Relaxed surfaces of SbAsI2Zn4 (I-42m)

Miller indices refer to the conventional cell with roughly a = 6.1 Å, c = 12.1 Å. A slab's termination, or an adsorbate's site, needn't be the most stable one. Unless it was free, the lattice is the bulk crystal's, which may come from another functional.

A (001) slab (3 As, 6 I, 3 Sb and 12 Zn atoms), relaxed in r2SCAN+rVV10:
24
Lattice="6.1349 0 0 0 6.1349 0 0 0 32.369" pbc="T T F"
I 0 3.067 7.067
Zn 1.347 1.874 9.023
Zn 4.788 4.261 9.023
Sb 0 0 10.108
As 3.067 3.067 10.146
Zn 4.473 1.53 11.309
Zn 1.662 4.605 11.309
I 3.067 0 13.182
I 0 3.067 13.15
Zn 1.444 1.486 15.014
Zn 4.691 4.649 15.014
As 0 0 16.184
Sb 3.067 3.067 16.184
Zn 4.691 1.486 17.355
Zn 1.444 4.649 17.355
I 3.067 0 19.187
I 0 3.067 19.219
Zn 1.662 1.53 21.06
Zn 4.473 4.605 21.06
As 3.067 3.067 22.223
Sb 0 0 22.261
Zn 4.788 1.874 23.346
Zn 1.347 4.261 23.346
I 0 3.067 25.302

A (001) slab (3 As, 6 I, 3 Sb and 12 Zn atoms), relaxed in r2SCAN+rVV10 with the first 8 atoms held:
24
Lattice="6.1349 0 0 0 6.1349 0 0 0 30.5248" pbc="T T F"
I 3.067 0 13.17
I 0 3.067 13.17
Zn 1.603 1.603 15.014
Zn 4.532 4.532 15.014
Sb 0 0 16.184
As 3.067 3.067 16.184
Zn 4.532 1.603 17.355
Zn 1.603 4.532 17.355
I 3.067 0 7.099
I 0 3.067 7.099
Zn 1.448 1.448 8.673
Zn 4.687 4.687 8.673
As 0 0 10.073
Sb 3.067 3.067 10.067
Zn 4.67 1.465 11.192
Zn 1.465 4.67 11.192
I 3.067 0 19.327
I 0 3.067 19.327
Zn 1.472 1.472 21.083
Zn 4.663 4.663 21.083
As 0 0 22.294
Sb 3.067 3.067 22.368
Zn 4.683 1.452 23.387
Zn 1.452 4.683 23.387

A (105) slab (10 As, 20 I, 10 Sb and 40 Zn atoms), relaxed in r2SCAN+rVV10 with the first 26 atoms held:
80
Lattice="12.2698 0 0 -3.0675 16.48 0 0 0 25.5032" pbc="T T F"
As 3.067 1.557 11.068
As 9.202 1.557 11.068
Zn 4.532 3.349 11.622
Zn 10.667 3.349 11.622
I 0 8.37 11.629
I 6.135 8.37 11.629
Zn -1.464 13.263 11.687
Zn 4.67 13.263 11.687
Sb 3.067 15.183 12.19
Sb 9.202 15.183 12.19
Zn 1.603 0.623 12.693
Zn 7.738 0.623 12.693
I 3.067 5.515 12.752
I 9.202 5.515 12.752
Zn 1.464 10.537 12.759
Zn 7.599 10.537 12.759
As 0 12.328 13.313
As 6.135 12.328 13.313
I 0 2.661 13.874
I 6.135 2.661 13.874
Zn 4.67 7.553 13.932
Zn 10.805 7.553 13.932
Zn 1.464 14.119 13.866
Zn 7.599 14.119 13.866
Sb 3.067 9.473 14.435
Sb 9.202 9.473 14.435
I 9.065 3.19 7.038
Sb 5.909 10.135 7.209
Sb -0.28 10.175 7.168
Zn 1.484 8.511 7.722
Zn 7.639 8.434 7.831
I -0.019 0.368 8.244
I 6.09 0.421 8.213
Zn 10.263 5.027 8.407
Zn 4.528 5.559 8.759
Zn 0.887 11.674 8.842
As 9.258 7.151 8.901
Zn 7.064 11.663 8.861
As 3.033 7.318 8.977
Zn -1.454 8.948 9.129
Zn 7.773 2.23 9.24
Zn 4.66 9.084 9.212
I 6.106 14.046 9.375
I -0.033 14.057 9.372
Zn 1.278 2.179 9.632
Sb -0.003 4.385 9.865
Sb 6.27 4.269 9.97
I 3.035 11.207 10.432
I 9.2 11.165 10.43
Zn 1.606 16.343 10.42
Zn 7.7 16.319 10.448
Zn 7.709 6.325 10.535
Zn 1.511 6.318 10.553
Zn 1.384 4.835 14.97
Zn 7.648 4.804 14.969
Zn -1.37 11.319 15.005
Zn 4.803 11.304 15.037
I -0.031 16.279 15.07
I 6.122 16.288 15.08
As 6.319 6.744 15.469
As -0.024 6.649 15.61
Zn 1.128 8.723 15.913
I 3.055 13.42 16.136
I 9.176 13.397 16.143
Zn 4.711 1.859 16.331
Zn 7.635 8.661 16.311
Zn 10.874 1.872 16.399
Zn -2.223 15.813 16.583
Zn 3.902 15.848 16.568
Sb 3.02 3.794 16.692
Sb 9.275 3.848 16.731
Zn 4.732 5.622 16.704
Zn 10.421 6.144 17.057
I -0.026 10.649 17.262
I 6.075 10.589 17.289
Zn 7.498 2.391 17.73
Zn 1.355 2.324 17.861
As 12.024 0.693 18.141
As 5.89 0.768 18.097
I 9.065 7.827 18.472

A (103) slab (8 As, 16 I, 8 Sb and 32 Zn atoms), relaxed in r2SCAN+rVV10 with the first 22 atoms held:
64
Lattice="11.4215 0 0 3.2953 11.819 0 0 0 27.7292" pbc="T T F"
Zn 7.771 5.866 11.519
Zn 9.419 11.776 11.519
I 8.782 0.736 12.183
I 10.429 6.645 12.183
Zn 12.153 4.501 12.923
Zn 13.8 10.41 12.923
Sb 3.071 5.513 13.024
Sb 4.719 11.422 13.024
Zn 4.55 3.436 13.125
Zn 6.198 9.346 13.125
I 7.134 4.38 13.865
I 8.782 10.289 13.865
Zn 9.006 2.338 14.529
Zn 10.654 8.247 14.529
As 11.197 3.247 14.705
As 12.845 9.156 14.705
Zn 1.18 1.335 14.882
Zn 2.828 7.245 14.882
I 3.839 2.114 15.546
I 5.487 8.024 15.546
Zn 7.21 5.879 16.286
Zn 8.857 11.789 16.286
I 5.524 1.648 7.09
As 9.697 0.68 7.613
As 11.442 6.55 7.603
Zn 7.46 0.008 8.059
Zn 9.544 5.415 8.293
I 3.919 5.283 8.772
I 5.467 11.202 8.782
Zn 12.695 5.068 8.886
Zn 14.173 10.984 8.902
Zn 5.559 3.004 9.349
Zn 9.364 2.055 9.51
Zn 11.011 7.938 9.496
Sb 9.634 10.084 9.58
Sb 7.881 4.137 9.656
Zn 7.218 9.344 9.809
I 12.079 2.998 10.476
I 13.68 8.889 10.484
Zn 4.191 6.79 11.121
Zn 2.6 0.903 11.162
As 4.754 1.893 11.321
As 6.35 7.77 11.342
Sb 7.885 1.027 16.398
Sb 9.555 6.882 16.406
Zn 10.954 4.75 16.538
Zn 12.602 10.745 16.463
I 2.241 5.736 17.236
I 3.898 11.619 17.241
As 6.355 4.503 18.02
Zn 9.552 8.852 17.997
As 7.965 10.592 18.148
Zn 4.179 3.538 18.198
Zn 5.845 9.514 18.242
Zn 7.753 2.562 18.456
Zn 1.125 1.834 18.9
I 10.403 3.48 18.939
Zn 2.75 7.771 18.879
I 12.075 9.438 18.955
Zn 5.743 6.304 19.356
Zn 4.699 0.659 19.627
Sb 3.086 2.534 20.283
Sb 4.737 8.406 20.292
I 7.149 1.233 20.657

A (102) slab (5 As, 10 I, 5 Sb and 20 Zn atoms), relaxed in r2SCAN+rVV10:
40
Lattice="6.1349 0 0 0 17.204 0 0 0 23.4582" pbc="T T F"
Sb 2.971 6.236 6.874
As 2.95 14.963 7.061
I 3.122 2.041 7.415
I 3.127 10.675 7.444
Zn 4.087 8.249 7.876
Zn 4.018 16.822 7.947
Zn 4.451 13.436 8
Zn 4.595 4.7 8.059
Zn 1.669 5.951 9.081
Zn 1.746 14.697 9.096
I 0.08 8.478 9.519
I 0.058 17.112 9.522
As 0.132 4.218 9.637
Sb 0.118 12.819 9.648
Zn 1.599 2.338 9.696
Zn 1.748 10.861 9.803
Zn 4.75 4.018 11.466
Zn 4.614 12.526 11.585
Sb 3.134 2.039 11.729
I 3.151 6.348 11.659
As 3.146 10.641 11.729
I 3.151 14.933 11.799
Zn 4.614 8.755 11.873
Zn 4.75 0.06 11.993
Zn 1.748 10.421 13.655
Zn 1.599 1.74 13.762
Sb 0.118 8.462 13.81
As 0.132 17.064 13.821
I 0.058 4.17 13.936
I 0.08 12.804 13.939
Zn 1.746 6.585 14.362
Zn 1.669 15.33 14.378
Zn 4.595 16.582 15.399
Zn 4.018 4.46 15.511
Zn 4.451 7.846 15.458
Zn 4.087 13.033 15.583
I 3.122 2.036 16.043
I 3.127 10.606 16.015
As 2.95 6.318 16.397
Sb 2.971 15.046 16.584
